Relaxed surfaces of RhAs (Pnma)

Miller indices refer to the conventional cell with roughly a = 5.6 Å, b = 3.6 Å, c = 6.0 Å. A slab's termination, or an adsorbate's site, needn't be the most stable one. Unless it was free, the lattice is the bulk crystal's, which may come from another functional.

A (011) slab (16 As and 16 Rh atoms), relaxed in r2SCAN+rVV10:
32
Lattice="5.6569 0 0 0 7.0543 0 0 0 25.713" pbc="T T F"
As 3.926 0.837 7.217
As 4.559 4.365 7.217
Rh 5.627 2.29 8.256
Rh 2.859 5.817 8.256
Rh 2.912 2.914 8.43
Rh 5.573 6.442 8.43
As 1.758 0.839 9.11
As 1.07 4.366 9.11
As 4.495 2.598 10.315
As 3.991 6.126 10.315
Rh 0.001 0.584 11.206
Rh 2.827 4.111 11.206
Rh 2.819 1.121 11.438
Rh 0.01 4.648 11.438
As 1.113 2.595 12.331
As 1.716 6.122 12.331
As 4.544 0.78 13.382
As 3.941 4.308 13.382
Rh 2.838 2.254 14.275
Rh 5.647 5.781 14.275
Rh 5.655 2.791 14.507
Rh 2.83 6.318 14.507
As 1.162 0.777 15.398
As 1.666 4.304 15.398
As 3.899 2.536 16.603
As 4.587 6.064 16.603
Rh 2.745 0.461 17.283
Rh 0.084 3.988 17.283
Rh 0.03 1.085 17.457
Rh 2.798 4.612 17.457
As 1.731 2.538 18.496
As 1.098 6.065 18.496

A (101) slab (12 As and 12 Rh atoms), relaxed in r2SCAN+rVV10:
24
Lattice="3.6023 0 0 0 8.2938 0 0 0 25.8408" pbc="T T F"
As 0.901 7.606 7.258
As 0.901 2.706 7.708
Rh 2.702 0.97 8.069
Rh 0.901 5.155 8.122
As 2.702 5.738 9.565
Rh 2.702 3.292 9.661
Rh 0.901 7.521 9.697
As 2.702 0.866 10.419
As 0.901 3.105 11.308
As 0.901 6.471 11.992
Rh 0.901 0.628 12.148
Rh 2.702 4.753 12.117
Rh 0.901 2.964 13.724
Rh 2.702 7.089 13.693
As 2.702 1.245 13.849
As 2.702 4.612 14.533
As 0.901 6.851 15.422
Rh 2.702 0.196 16.144
Rh 0.901 4.425 16.18
As 0.901 1.979 16.276
Rh 2.702 2.562 17.719
Rh 0.901 6.747 17.771
As 2.702 5.01 18.133
As 2.702 0.111 18.583

A (001) slab (24 As and 24 Rh atoms), relaxed in r2SCAN+rVV10:
48
Lattice="5.6569 0 0 0 7.2045 0 0 0 31.4922" pbc="T T F"
As 1.638 4.493 7.028
As 1.124 0.892 7.134
Rh 5.595 2.99 8.07
Rh 5.596 5.996 8.068
Rh 2.637 2.38 8.367
Rh 2.637 6.608 8.365
As 3.831 4.494 8.7
As 4.502 0.891 8.998
As 1.053 2.748 10.184
As 1.054 6.242 10.181
Rh 2.787 0.892 10.886
Rh 2.816 4.497 10.902
Rh 5.641 0.889 11.453
Rh 0.023 4.499 11.576
As 3.95 2.697 12.137
As 3.948 6.293 12.143
As 1.717 0.891 13.183
As 1.71 4.496 13.245
Rh 5.655 2.675 13.879
Rh 5.653 6.314 13.892
Rh 2.833 2.685 14.531
Rh 2.827 6.304 14.539
As 4.541 0.898 15.205
As 4.547 4.49 15.192
As 1.107 2.689 16.234
As 1.101 6.301 16.247
Rh 2.816 0.902 16.907
Rh 2.821 4.488 16.9
Rh 5.652 4.477 17.547
Rh 5.65 0.912 17.56
As 3.938 6.296 18.194
As 3.931 2.696 18.256
As 1.698 0.89 19.302
As 1.7 4.499 19.295
Rh 5.625 6.293 19.863
Rh 0.007 2.698 19.986
Rh 2.832 6.295 20.537
Rh 2.861 2.695 20.552
As 4.595 0.839 21.254
As 4.594 4.55 21.257
As 1.146 2.696 22.44
As 1.818 6.298 22.739
Rh 3.012 1.207 23.072
Rh 3.011 4.184 23.074
Rh 0.053 0.597 23.369
Rh 0.052 4.796 23.371
As 4.525 2.695 24.304
As 4.01 6.299 24.411

A (210) slab (20 As and 20 Rh atoms), relaxed in r2SCAN+rVV10:
40
Lattice="6.0652 0 0 0 9.16 0 0 0 24.8315" pbc="T T F"
As 3.727 0.631 7.237
As 5.371 5.211 7.237
Rh 4.873 2.81 7.676
Rh 4.225 7.39 7.676
As 0.664 1.709 8.632
Rh 1.039 4.192 8.647
As 2.369 6.289 8.632
Rh 1.993 8.772 8.647
As 3.389 3.572 9.287
As 5.709 8.152 9.287
Rh 4.335 0.979 9.73
Rh 4.762 5.559 9.73
Rh 1.819 2.454 10.806
Rh 1.214 7.034 10.806
As 0.503 4.57 10.989
As 2.529 9.15 10.989
As 5.588 1.788 11.596
As 3.51 6.368 11.596
Rh 4.243 3.857 11.872
Rh 4.854 8.437 11.872
Rh 1.211 0.723 12.959
Rh 1.822 5.303 12.959
As 2.555 2.792 13.235
As 0.477 7.372 13.235
As 3.536 0.01 13.843
As 5.562 4.59 13.843
Rh 4.852 2.126 14.025
Rh 4.246 6.706 14.025
Rh 1.303 3.601 15.101
Rh 1.73 8.181 15.101
As 0.356 1.008 15.545
As 2.677 5.588 15.545
Rh 4.072 0.388 16.184
As 3.696 2.871 16.2
Rh 5.026 4.968 16.184
As 5.402 7.451 16.2
Rh 1.84 1.77 17.155
Rh 1.193 6.35 17.155
As 0.694 3.949 17.594
As 2.338 8.529 17.594
